Relaxed surfaces of B14Se5 (Cmcm)

Miller indices refer to the conventional cell with roughly a = 9.4 Å, b = 7.2 Å, c = 14.3 Å. A slab's termination, or an adsorbate's site, needn't be the most stable one. Unless it was free, the lattice is the bulk crystal's, which may come from another functional.

A (001) slab (56 B and 20 Se atoms), relaxed in r2SCAN+rVV10:
76
Lattice="7.2118 0 0 0 9.4195 0 0 0 28.2873" pbc="T T F"
Se 0.137 0 6.839
Se 4.474 1.568 8.743
Se 0.854 3.131 8.745
Se 0.854 6.289 8.745
Se 4.474 7.852 8.743
B 0.135 0 8.782
B 3.733 4.71 8.998
B 3.318 0 9.729
B 6.083 0.866 9.749
B 6.947 4.71 9.727
B 6.083 8.553 9.749
B 1.606 0 9.808
B 0.511 1.425 9.79
B 4.119 3.256 9.808
B 2.465 3.833 9.755
B 5.221 4.71 9.817
B 2.465 5.587 9.755
B 4.119 6.164 9.808
B 0.511 7.995 9.79
B 3.934 0 11.324
B 5.643 0 11.258
B 1.167 0.867 11.341
B 6.741 1.433 11.282
B 3.13 3.266 11.295
B 0.317 4.71 11.336
B 2.032 4.71 11.264
B 3.13 6.153 11.295
B 6.741 7.986 11.282
B 1.167 8.552 11.341
B 4.778 3.835 11.355
B 4.778 5.584 11.355
B 7.108 0 12.274
Se 2.791 1.561 12.316
Se 6.406 3.141 12.315
B 3.5 4.71 12.269
Se 6.406 6.279 12.315
Se 2.791 7.858 12.316
Se 6.317 0 14.143
Se 2.711 4.71 14.145
B 7.106 0 16.018
Se 2.8 1.569 15.973
Se 6.397 3.149 15.971
B 3.503 4.71 16.014
Se 6.397 6.271 15.971
Se 2.8 7.851 15.973
B 1.172 0.874 16.932
B 4.773 3.842 16.946
B 4.773 5.577 16.946
B 1.172 8.545 16.932
B 3.923 0 16.951
B 5.638 0 17.023
B 6.736 1.443 16.992
B 3.135 3.277 17.005
B 0.328 4.71 16.963
B 2.037 4.71 17.029
B 3.135 6.143 17.005
B 6.736 7.976 16.992
B 1.615 0 18.47
B 6.071 0.877 18.533
B 0.513 1.454 18.479
B 4.117 3.285 18.497
B 2.477 3.843 18.538
B 5.212 4.71 18.48
B 2.477 5.576 18.538
B 4.117 6.135 18.497
B 0.513 7.966 18.479
B 6.071 8.543 18.533
B 3.341 0 18.56
B 6.924 4.71 18.558
B 0.127 0 19.29
Se 4.46 1.579 19.543
Se 0.868 3.142 19.544
B 3.74 4.71 19.506
Se 0.868 6.278 19.544
Se 4.46 7.841 19.543
Se 3.743 4.71 21.448

A (001) slab (28 B and 10 Se atoms), relaxed in r2SCAN+rVV10 with the first 13 atoms held:
38
Lattice="5.9316 0 0 -1.5476 5.7262 0 0 0 26.4636" pbc="T T F"
B 3.419 4.465 11.248
B 4.493 0.479 11.286
B 2.377 3.105 11.341
B -0.71 4.462 11.286
B 1.385 0.38 11.361
B 0.006 1.436 11.361
Se 2.932 1.247 12.32
Se 0.439 3.156 12.32
B 4.303 5.62 12.28
Se 3.817 4.986 14.144
Se 2.932 1.247 15.967
Se 0.439 3.156 15.967
B 4.303 5.62 16.007
Se 0.087 0.114 6.86
B 0.072 0.094 8.811
Se 3.954 2.574 8.759
Se 1.453 4.488 8.759
B 2.007 2.621 9.738
B 0.966 1.261 9.828
B 5.094 1.262 9.805
B 4.375 4.284 9.752
B -0.111 5.247 9.805
B 2.994 5.341 9.752
B 1.388 0.38 16.932
B 0.005 1.44 16.932
B 4.487 0.477 16.997
B 2.37 3.096 16.952
B -0.71 4.456 16.997
B 3.412 4.456 17.026
B 0.962 1.257 18.475
B 5.09 1.257 18.487
B 4.371 4.282 18.539
B -0.114 5.241 18.487
B 2.993 5.337 18.539
B 2.008 2.623 18.555
B 0.062 0.081 19.347
Se 3.944 2.566 19.536
Se 1.449 4.477 19.536
